Relaxed structures from a DFT study of Si on C's site next to a vacancy of C in C (Fd-3m)

They can include metastable forms and reference structures, such as a clean host or a free molecule. Learned potentials proposed many of the starting structures, and made any amorphous part.

A periodic cell (C254Si, net moment 2 μB), relaxed in HSE06:
255
Lattice="-7.0907 7.0907 7.0907 7.0907 -7.0907 7.0907 7.0907 7.0907 -7.0907" pbc="T T T"
C 5.319 7.092 -5.32
C 4.434 6.206 -4.433
C 7.091 3.544 -3.544
C 5.32 5.317 -3.548
C 3.549 7.094 -3.546
C 4.432 4.429 -2.663
C 7.974 4.431 -2.655
C 2.665 6.209 -2.661
C 6.205 6.203 -2.662
C 4.433 7.978 -2.66
C 2.659 9.752 -2.656
C 9.721 2.663 -2.619
C 7.085 1.771 -1.769
C 1.774 3.549 -1.774
C 5.316 3.541 -1.776
C 8.841 3.549 -1.751
C 3.547 5.313 -1.78
C 7.088 5.317 -1.774
C 1.773 7.093 -1.774
C 5.319 7.088 -1.778
C 3.547 8.863 -1.772
C 1.775 10.638 -1.766
C 10.599 1.774 -1.748
C 6.2 0.885 -0.884
C 9.73 0.883 -0.866
C 4.429 2.656 -0.887
C 7.964 2.659 -0.874
C 2.66 4.43 -0.888
C 6.202 4.425 -0.891
C 0.888 6.209 -0.884
C 4.431 6.192 -0.899
C 2.66 7.974 -0.889
C 0.891 9.75 -0.88
C 7.088 0.002 0.002
C 10.632 0.002 0.003
C 1.766 1.772 -0.005
C 5.314 1.771 0.001
C 8.851 1.774 0.012
C -0.002 3.549 0.003
C 3.543 3.542 -0.001
C 7.083 3.544 0.006
C 1.77 5.314 -0.002
C 5.316 5.307 -0.011
C -0.002 7.093 0.002
C 3.542 7.07 -0.021
C 1.779 8.858 0.007
C 0.005 10.638 0.003
C 6.208 -0.883 0.888
C 9.751 -0.884 0.888
C 0.883 0.885 0.881
C 4.429 0.884 0.887
C 7.972 0.889 0.893
C 11.521 0.889 0.886
C 2.655 2.657 0.883
C 6.199 2.658 0.89
C 9.746 2.661 0.892
C 0.884 4.43 0.888
C 4.429 4.427 0.884
C 7.975 4.431 0.889
C -0.889 6.209 0.893
C 2.653 6.196 0.882
C 6.207 6.185 0.867
C 4.428 7.938 0.859
C 0.883 7.974 0.888
C 2.686 9.728 0.915
C -0.884 9.752 0.887
C 0.898 11.516 0.893
C 5.316 7.067 1.737
C 7.111 -1.75 1.77
C 10.639 -1.77 1.772
C 1.775 -0.006 1.772
C 5.318 0 1.775
C 8.868 0.008 1.775
C -0.001 1.771 1.77
C 3.543 1.771 1.771
C 7.087 1.774 1.777
C 10.636 1.776 1.774
C 1.77 3.542 1.772
C 5.315 3.544 1.774
C 8.861 3.547 1.776
C -0.008 5.313 1.775
C 3.541 5.313 1.769
C 7.088 5.316 1.77
C -1.774 7.094 1.777
C 1.75 7.07 1.77
C 3.531 8.756 1.76
C 0 8.863 1.775
C -1.771 10.638 1.771
C 1.792 10.621 1.788
C 0.005 12.407 1.772
C 9.754 -2.655 2.658
C 6.243 -2.631 2.656
C 0.891 -0.892 2.659
C 4.436 -0.889 2.664
C 7.989 -0.873 2.66
C -0.885 0.885 2.657
C 2.659 0.884 2.657
C 6.203 0.888 2.662
C 9.753 0.891 2.66
C -2.661 2.66 2.66
C 0.885 2.656 2.657
C 4.43 2.659 2.658
C 7.975 2.662 2.662
C -0.892 4.429 2.66
C 2.655 4.427 2.658
C 6.202 4.433 2.659
C -2.662 6.206 2.662
C 0.873 6.192 2.66
C 4.425 6.199 2.654
C 2.631 7.938 2.656
C -0.888 7.978 2.662
C 0.889 9.745 2.664
C -2.659 9.751 2.658
C -0.884 11.522 2.657
C 7.114 -3.509 3.545
C 8.875 -1.761 3.544
C 0.003 -0.003 3.543
C 3.547 0 3.546
C 7.093 0.006 3.547
C -1.773 1.772 3.545
C 1.773 1.771 3.543
C 5.318 1.774 3.546
C 8.864 1.776 3.548
C -3.548 3.547 3.548
C -0.004 3.541 3.545
C 3.545 3.544 3.543
C 7.09 3.549 3.548
C -1.776 5.317 3.548
C 1.761 5.307 3.544
C 5.312 5.322 3.541
C -3.549 7.092 3.548
C -0.006 7.088 3.547
C 3.509 7.067 3.545
C -1.774 8.863 3.547
C 1.779 -1.779 3.552
C 5.323 -1.766 3.551
C 1.766 8.858 3.551
C 3.531 -3.531 3.653
C 9.748 -4.431 4.43
C 6.221 -4.326 4.449
C 7.997 -2.639 4.436
C 2.66 -0.883 4.436
C 6.207 -0.88 4.436
C 0.887 0.885 4.429
C 4.433 0.888 4.432
C 7.978 0.89 4.433
C -0.887 2.657 4.431
C 2.662 2.658 4.427
C 6.205 2.662 4.434
C -2.662 4.432 4.435
C 0.881 4.425 4.43
C 4.431 4.433 4.43
C 7.974 4.438 4.434
C -0.89 6.203 4.433
C 2.639 6.185 4.436
C 6.188 6.224 4.417
C -2.662 7.976 4.434
C 0.88 7.974 4.436
C 4.326 7.961 4.449
C -0.888 9.748 4.432
C 4.428 -2.631 4.471
C 5.316 -3.509 5.343
C 3.542 -1.75 5.339
C 7.094 -1.764 5.323
C 1.773 0.002 5.316
C 5.319 0.006 5.322
C 0.003 1.771 5.313
C 3.549 1.774 5.315
C 7.093 1.775 5.322
C -1.773 3.544 5.319
C 1.777 3.544 5.311
C 5.319 3.549 5.318
C -3.548 5.316 5.324
C -0.003 5.317 5.317
C 3.541 5.316 5.317
C 7.084 5.33 5.312
C -1.776 7.088 5.322
C 1.764 7.087 5.323
C 5.297 7.12 5.289
C -3.549 8.862 5.318
C 4.425 -4.426 6.211
C 7.97 -4.425 6.198
C 2.653 -2.654 6.214
C 6.207 -2.639 6.225
C 0.888 -0.888 6.201
C 4.431 -0.873 6.217
C -0.883 0.883 6.199
C 2.665 0.889 6.2
C 6.205 0.89 6.206
C -2.655 2.655 6.208
C 0.898 2.659 6.192
C 4.434 2.662 6.204
C -4.426 4.426 6.217
C -0.883 4.431 6.202
C 2.661 4.431 6.203
C 6.205 4.438 6.202
C -2.66 6.199 6.21
C 0.882 6.203 6.207
C 4.424 6.211 6.198
C -4.438 7.976 6.202
C 5.312 -5.313 7.088
C 3.541 -3.541 7.097
C 1.77 -1.77 7.096
C 5.316 -1.761 7.103
C 0.004 -0.004 7.083
C 3.547 0.008 7.096
C -1.768 1.768 7.085
C 1.784 1.774 7.08
C 5.32 1.776 7.092
C -3.531 3.53 7.111
C 0.02 3.549 7.069
C 3.548 3.547 7.089
C -5.315 5.315 7.095
C -1.767 5.312 7.098
C 1.777 5.321 7.089
C 5.318 5.324 7.085
C -3.548 7.085 7.094
C -0.848 2.663 7.95
C 6.202 -4.431 7.977
C 4.429 -2.655 7.982
C 2.66 -0.884 7.98
C 0.906 0.883 7.958
C 4.432 0.891 7.981
C 2.663 2.661 7.974
C -2.638 4.404 8.005
C 0.895 4.437 7.972
C 4.433 4.435 7.974
C -4.426 6.192 7.984
C 6.205 6.207 7.972
C 0.024 1.774 8.828
C 5.315 -3.546 8.865
C 3.543 -1.77 8.867
C 1.774 0.002 8.86
C 3.546 1.776 8.864
C 1.778 3.55 8.86
C -1.666 3.559 8.85
C -3.531 5.298 8.879
C -0.87 0.87 9.645
C 0.879 -0.879 9.743
C 2.658 0.889 9.75
C 0.892 2.665 9.744
C 2.655 -2.655 9.752
C -4.404 4.404 9.772
Si -2.248 2.248 10.162
C 1.766 -1.766 10.637
C -0.03 0.029 10.616
C 1.769 1.778 10.631
C 3.546 3.545 10.634
C 2.653 -0.884 11.524
C 0.867 0.902 11.507
C 1.76 0.007 12.403
C -0.03 1.794 12.38
C 0.882 -0.883 13.292
C -0.902 0.902 13.276
C -0.007 0.007 14.17

A periodic cell (C254Si, charge -1, net moment 1 μB), relaxed in HSE06:
255
Lattice="-7.0907 7.0907 7.0907 7.0907 -7.0907 7.0907 7.0907 7.0907 -7.0907" pbc="T T T"
C 7.092 7.072 -7.069
C 6.203 6.193 -6.191
C 7.088 5.313 -5.311
C 5.315 7.088 -5.312
C 6.203 4.428 -4.427
C 9.728 4.45 -4.433
C 4.43 6.203 -4.428
C 7.97 6.209 -4.429
C 6.201 7.978 -4.43
C 4.431 9.747 -4.43
C 7.089 3.545 -3.543
C 5.315 5.317 -3.542
C 8.85 5.33 -3.544
C 3.541 7.087 -3.542
C 7.086 7.094 -3.544
C 5.316 8.862 -3.544
C 3.548 10.631 -3.544
C 6.203 2.66 -2.658
C 4.428 4.431 -2.657
C 7.971 4.434 -2.656
C 6.201 6.205 -2.656
C 4.429 7.975 -2.656
C 2.659 9.746 -2.656
C 9.743 2.662 -2.65
C 7.088 1.775 -1.772
C 5.315 3.547 -1.77
C 8.857 3.548 -1.768
C 3.538 5.315 -1.771
C 7.087 5.32 -1.771
C 5.315 7.091 -1.769
C 3.545 8.861 -1.769
C 1.773 10.633 -1.771
C 10.604 1.764 -1.727
C 6.203 0.891 -0.889
C 9.725 0.886 -0.862
C 4.428 2.661 -0.886
C 7.97 2.661 -0.881
C 11.476 2.667 -0.854
C 2.646 4.424 -0.893
C 6.201 4.436 -0.882
C 9.739 4.436 -0.88
C 4.429 6.207 -0.88
C 2.66 7.974 -0.88
C 0.888 9.747 -0.883
C 0.89 13.288 -0.882
C 3.546 0.002 -0.001
C 7.087 0.007 -0.004
C 10.629 -0.004 0.011
C 1.766 1.767 -0.006
C 5.315 1.776 0
C 8.847 1.772 0.016
C 12.4 1.77 0.007
C 3.539 3.548 -0.001
C 7.086 3.547 0.003
C 10.612 3.545 0.025
C 1.768 5.314 -0.003
C 5.318 5.326 0.007
C 8.858 5.32 0.002
C 3.551 7.098 0.013
C 1.777 8.863 0.005
C 0 10.633 0.001
C 1.773 12.405 0.002
C 2.657 -0.883 0.885
C 6.204 -0.875 0.874
C 9.747 -0.888 0.891
C 0.884 0.883 0.89
C 4.43 0.889 0.886
C 7.967 0.888 0.894
C 11.517 0.883 0.893
C 2.653 2.66 0.882
C 6.2 2.662 0.889
C 9.734 2.66 0.902
C 0.879 4.424 0.874
C 4.43 4.44 0.89
C 7.973 4.432 0.89
C 2.662 6.208 0.89
C 6.209 6.216 0.896
C 0.891 7.974 0.889
C 4.448 7.993 0.908
C -0.885 9.746 0.887
C 2.664 9.755 0.893
C 0.884 11.52 0.888
C 3.541 -1.766 1.769
C 10.637 -1.775 1.776
C 1.771 0.002 1.775
C 5.316 0.003 1.771
C 8.86 0 1.777
C -0.003 1.773 1.772
C 3.542 1.775 1.771
C 7.084 1.773 1.778
C 10.631 1.771 1.779
C 1.77 3.548 1.768
C 5.316 3.55 1.775
C 8.856 3.543 1.782
C 0.001 5.315 1.767
C 3.553 5.334 1.781
C 7.094 5.318 1.775
C -1.771 7.087 1.769
C 1.785 7.098 1.78
C 5.345 7.127 1.805
C 0.002 8.861 1.773
C 3.573 8.886 1.801
C -1.772 10.631 1.776
C 1.769 10.64 1.774
C 4.429 -0.885 2.657
C 7.974 -0.886 2.656
C 2.658 0.889 2.658
C 6.201 0.886 2.661
C 9.747 0.884 2.663
C 0.886 2.661 2.657
C 4.43 2.662 2.658
C 7.971 2.659 2.666
C -0.885 4.431 2.657
C 2.662 4.44 2.658
C 6.204 4.436 2.662
C 9.754 4.425 2.662
C -2.656 6.203 2.658
C 0.892 6.207 2.658
C 4.448 6.233 2.677
C -0.885 7.975 2.657
C 2.68 7.993 2.676
C -2.658 9.747 2.66
C 0.886 9.75 2.661
C 3.519 -3.51 3.546
C 5.313 -1.776 3.541
C 8.853 -1.784 3.541
C 3.542 0.003 3.544
C 7.087 -0.004 3.546
C 1.772 1.776 3.544
C 5.317 1.773 3.545
C 8.86 1.77 3.549
C 0.001 3.547 3.544
C 3.546 3.55 3.544
C 7.089 3.545 3.549
C -1.77 5.317 3.544
C 1.779 5.326 3.547
C -3.541 7.088 3.543
C 0.002 7.091 3.544
C -1.772 8.862 3.545
C 5.323 5.327 3.551
C 3.576 7.127 3.574
C 1.776 8.869 3.551
C 7.945 -2.696 4.404
C 4.391 -2.638 4.441
C 2.646 -0.875 4.432
C 6.198 -0.895 4.427
C 9.742 -0.894 4.431
C 0.882 0.891 4.431
C 4.433 0.886 4.429
C 7.975 0.882 4.434
C -0.886 2.66 4.431
C 2.661 2.662 4.429
C 6.204 2.659 4.433
C -2.655 4.428 4.431
C 0.89 4.436 4.429
C 4.434 4.436 4.432
C 7.979 4.429 4.434
C -4.42 6.193 4.431
C -0.885 6.205 4.429
C 2.668 6.216 4.437
C 6.208 6.207 4.437
C -2.658 7.978 4.43
C 0.887 7.979 4.433
C 4.425 7.99 4.538
C 5.212 -3.559 5.325
C 8.842 -3.562 5.302
C 3.525 -1.754 5.319
C 7.073 -1.802 5.301
C 1.767 0.007 5.316
C 5.317 -0.004 5.316
C 8.859 -0.008 5.32
C -0.001 1.775 5.317
C 3.55 1.773 5.312
C 7.091 1.77 5.32
C -1.771 3.545 5.317
C 1.775 3.547 5.315
C 5.32 3.545 5.317
C -3.539 5.313 5.316
C 0.001 5.32 5.315
C 3.547 5.318 5.322
C 7.092 5.316 5.321
C -5.298 7.072 5.32
C -1.772 7.094 5.314
C 1.769 7.093 5.324
C -3.547 8.863 5.317
C 5.309 7.07 5.358
C 7.948 -4.455 6.177
C 6.176 -2.696 6.173
C 0.883 -0.884 6.204
C 4.427 -0.886 6.203
C 7.968 -0.903 6.197
C -0.886 0.888 6.206
C 2.665 0.888 6.196
C 6.206 0.882 6.203
C -2.658 2.659 6.205
C 0.89 2.661 6.199
C 4.437 2.659 6.2
C -4.431 4.43 6.203
C -0.885 4.434 6.199
C 2.661 4.432 6.201
C 6.205 4.429 6.207
C -2.657 6.209 6.198
C 0.884 6.206 6.202
C 4.43 6.186 6.225
C 6.204 7.941 6.23
C -4.429 7.973 6.204
C 7.074 -3.561 7.07
C 5.312 -1.784 7.082
C 0.005 0.002 7.088
C 3.548 0 7.088
C 7.091 -0.008 7.088
C -1.768 1.778 7.095
C 1.788 1.772 7.076
C 5.321 1.77 7.089
C -3.545 3.549 7.088
C 0.004 3.548 7.085
C 3.554 3.543 7.084
C -1.772 5.33 7.079
C 1.774 5.32 7.087
C 5.317 5.306 7.104
C 6.198 -4.437 7.974
C 4.426 -2.661 7.981
C 2.663 -0.888 7.976
C 6.203 -0.894 7.971
C 0.91 0.886 7.953
C 4.435 0.884 7.975
C -0.878 2.662 7.971
C 2.674 2.66 7.962
C 0.892 4.436 7.967
C 4.434 4.425 7.982
C -2.661 4.45 7.956
C 0.045 1.764 8.832
C 1.796 3.545 8.84
C -1.773 3.581 8.838
C 0 5.336 8.844
C 5.317 -3.547 8.863
C 3.547 -1.775 8.865
C 1.782 -0.004 8.858
C 3.551 1.771 8.859
C 0.906 -0.905 9.749
C -0.782 0.9 9.744
C 2.664 0.883 9.746
C 0.917 2.667 9.705
C -2.679 2.767 9.731
C 2.662 4.429 9.745
C -0.878 4.453 9.71
C 0.005 3.532 10.531
C 1.784 -1.784 10.636
C 0.039 -0.021 10.628
C 1.778 1.77 10.628
C 3.544 3.543 10.636
Si -1.33 2.216 11.08
C 0.911 0.851 11.523
C 2.655 2.654 11.517
C 0.018 1.665 12.428

A periodic cell (C254Si, charge -2), relaxed in HSE06:
255
Lattice="-7.0907 7.0907 7.0907 7.0907 -7.0907 7.0907 7.0907 7.0907 -7.0907" pbc="T T T"
C 7.089 7.069 -7.068
C 6.204 6.19 -6.19
C 7.087 5.312 -5.309
C 5.315 7.087 -5.313
C 6.203 4.427 -4.425
C 4.43 6.203 -4.428
C 7.968 6.21 -4.428
C 6.201 7.978 -4.431
C 4.432 9.747 -4.431
C 7.089 3.544 -3.542
C 5.315 5.317 -3.541
C 3.541 7.087 -3.542
C 7.084 7.095 -3.544
C 5.316 8.863 -3.544
C 3.549 10.63 -3.544
C 6.203 2.66 -2.658
C 9.749 2.664 -2.654
C 4.427 4.431 -2.657
C 7.972 4.435 -2.657
C 6.2 6.206 -2.656
C 4.429 7.975 -2.656
C 2.66 9.746 -2.656
C 7.089 1.776 -1.773
C 5.315 3.547 -1.771
C 8.859 3.548 -1.77
C 3.537 5.315 -1.77
C 7.087 5.32 -1.771
C 1.769 7.083 -1.77
C 5.315 7.092 -1.768
C 3.546 8.861 -1.768
C 1.774 10.633 -1.771
C 10.609 1.763 -1.729
C 6.203 0.892 -0.89
C 9.727 0.888 -0.864
C 4.427 2.661 -0.887
C 7.972 2.661 -0.883
C 11.479 2.669 -0.86
C 2.643 4.423 -0.894
C 6.201 4.435 -0.882
C 9.739 4.437 -0.881
C 4.429 6.207 -0.878
C 2.661 7.975 -0.878
C 0.889 9.747 -0.882
C 0.891 13.285 -0.881
C 3.545 0.003 -0.002
C 7.087 0.008 -0.005
C 10.63 -0.005 0.01
C 1.761 1.769 -0.01
C 5.315 1.776 -0.001
C 8.848 1.772 0.015
C 12.403 1.768 0.001
C 3.537 3.547 -0.002
C 7.087 3.547 0.002
C 10.614 3.544 0.022
C 1.768 5.314 -0.004
C 5.318 5.325 0.007
C 8.859 5.319 0.002
C 0.001 7.083 -0.002
C 3.553 7.099 0.016
C 1.779 8.864 0.007
C 0.001 10.633 0.002
C 1.773 12.405 0.002
C 2.657 -0.882 0.885
C 6.204 -0.872 0.872
C 9.748 -0.888 0.891
C 0.884 0.881 0.889
C 4.43 0.889 0.885
C 7.968 0.889 0.893
C 11.519 0.884 0.89
C 2.651 2.658 0.88
C 6.2 2.662 0.888
C 9.735 2.66 0.901
C 0.877 4.423 0.871
C 4.429 4.439 0.89
C 7.973 4.431 0.889
C 2.663 6.209 0.891
C 6.208 6.215 0.898
C 0.893 7.975 0.89
C 4.449 7.995 0.915
C -0.884 9.746 0.888
C 2.669 9.754 0.898
C 0.885 11.519 0.889
C 3.539 -1.763 1.768
C 7.089 -1.751 1.751
C 10.636 -1.775 1.776
C 1.769 0.003 1.774
C 5.315 0.005 1.77
C 8.86 0.001 1.776
C -0.003 1.772 1.77
C 3.541 1.776 1.769
C 7.084 1.773 1.778
C 10.632 1.771 1.778
C 1.769 3.547 1.766
C 5.315 3.549 1.774
C 8.857 3.542 1.781
C 0.001 5.315 1.766
C 3.553 5.334 1.782
C 7.095 5.316 1.775
C -1.77 7.087 1.769
C 1.788 7.099 1.782
C 5.349 7.127 1.809
C 0.003 8.861 1.774
C 3.581 8.895 1.809
C -1.773 10.63 1.778
C 1.77 10.641 1.775
C 2.636 -2.637 2.661
C 4.428 -0.883 2.657
C 7.974 -0.885 2.655
C 2.657 0.889 2.658
C 6.201 0.887 2.66
C 9.747 0.885 2.663
C 0.885 2.661 2.655
C 4.429 2.662 2.658
C 7.972 2.658 2.665
C -0.885 4.431 2.655
C 2.661 4.439 2.657
C 6.204 4.435 2.662
C 9.755 4.423 2.662
C -2.657 6.203 2.658
C 0.893 6.207 2.657
C 4.449 6.232 2.678
C -0.884 7.975 2.658
C 2.686 7.995 2.678
C -2.659 9.747 2.66
C 0.889 9.75 2.662
C 3.519 -3.502 3.536
C 1.758 -1.758 3.545
C 5.312 -1.772 3.541
C 8.852 -1.784 3.542
C 3.541 0.005 3.544
C 7.088 -0.003 3.546
C 1.771 1.776 3.543
C 5.316 1.773 3.545
C 8.861 1.77 3.549
C 0.001 3.547 3.543
C 3.546 3.549 3.544
C 7.089 3.545 3.549
C -1.77 5.317 3.543
C 1.779 5.325 3.547
C -3.541 7.087 3.544
C 0.003 7.092 3.544
C -1.773 8.863 3.545
C 5.323 5.325 3.552
C 3.581 7.127 3.577
C 1.779 8.869 3.552
C 7.94 -2.695 4.401
C 4.388 -2.633 4.442
C 2.644 -0.872 4.433
C 6.198 -0.894 4.426
C 9.742 -0.893 4.431
C 0.881 0.892 4.432
C 4.432 0.887 4.429
C 7.975 0.882 4.434
C -0.886 2.66 4.431
C 2.66 2.662 4.429
C 6.205 2.658 4.433
C -2.654 4.427 4.432
C 0.889 4.435 4.429
C 4.434 4.435 4.432
C 7.98 4.427 4.434
C -4.418 6.19 4.433
C -0.884 6.206 4.429
C 2.669 6.215 4.436
C 6.209 6.204 4.437
C -2.659 7.978 4.429
C 0.889 7.98 4.432
C 4.437 7.983 4.54
C 5.209 -3.551 5.313
C 8.835 -3.564 5.3
C 3.523 -1.751 5.317
C 7.072 -1.8 5.3
C 1.766 0.008 5.315
C 5.317 -0.003 5.316
C -0.002 1.776 5.318
C 3.549 1.773 5.313
C 7.092 1.77 5.32
C -1.77 3.544 5.318
C 1.774 3.547 5.315
C 5.32 3.545 5.317
C -3.538 5.312 5.315
C 0.001 5.32 5.315
C 3.547 5.316 5.323
C 7.093 5.315 5.321
C -5.297 7.069 5.317
C -1.773 7.095 5.313
C 1.77 7.093 5.323
C -3.549 8.863 5.316
C 5.307 7.065 5.361
C 7.94 -4.463 6.169
C 6.172 -2.695 6.169
C 0.883 -0.884 6.204
C 4.426 -0.885 6.203
C 7.968 -0.902 6.196
C -0.887 0.889 6.208
C 2.664 0.889 6.196
C 6.206 0.882 6.204
C -2.657 2.659 6.208
C 0.889 2.661 6.2
C 4.437 2.658 6.2
C -4.43 4.429 6.204
C -0.885 4.435 6.2
C 2.661 4.431 6.202
C 6.206 4.427 6.208
C -2.657 6.21 6.196
C 0.885 6.207 6.202
C 4.432 6.182 6.227
C 6.214 7.934 6.231
C -4.431 7.972 6.203
C 7.072 -3.564 7.063
C 5.313 -1.784 7.08
C 0.004 0.002 7.089
C 3.548 0.001 7.089
C -1.767 1.779 7.098
C 1.787 1.772 7.077
C 5.321 1.77 7.09
C 0.002 3.548 7.088
C 3.553 3.542 7.085
C -3.544 3.55 7.089
C -1.774 5.333 7.077
C 1.773 5.319 7.087
C 5.317 5.304 7.106
C 6.198 -4.438 7.97
C 4.426 -2.661 7.979
C 2.662 -0.888 7.976
C 6.203 -0.893 7.971
C 0.908 0.888 7.956
C 4.434 0.885 7.976
C -0.882 2.664 7.977
C 2.673 2.66 7.963
C 0.891 4.437 7.968
C 4.434 4.423 7.983
C -2.658 4.454 7.956
C 0.042 1.763 8.838
C 1.794 3.544 8.842
C -1.783 3.588 8.838
C 5.317 -3.548 8.861
C 3.548 -1.775 8.864
C 1.782 -0.005 8.859
C 3.549 1.771 8.86
C 2.662 0.884 9.747
C 0.912 2.669 9.707
C 2.66 4.43 9.745
C -0.877 4.458 9.707
C 0.908 -0.908 9.751
C -0.779 0.892 9.756
C -2.654 2.767 9.756
C -0.006 3.54 10.528
C 1.787 -1.787 10.636
C 0.042 -0.026 10.626
C 1.772 1.768 10.632
C 3.542 3.543 10.636
Si -1.33 2.216 11.08
C 0.912 0.843 11.533
C 2.651 2.653 11.517
C -0.006 1.665 12.404
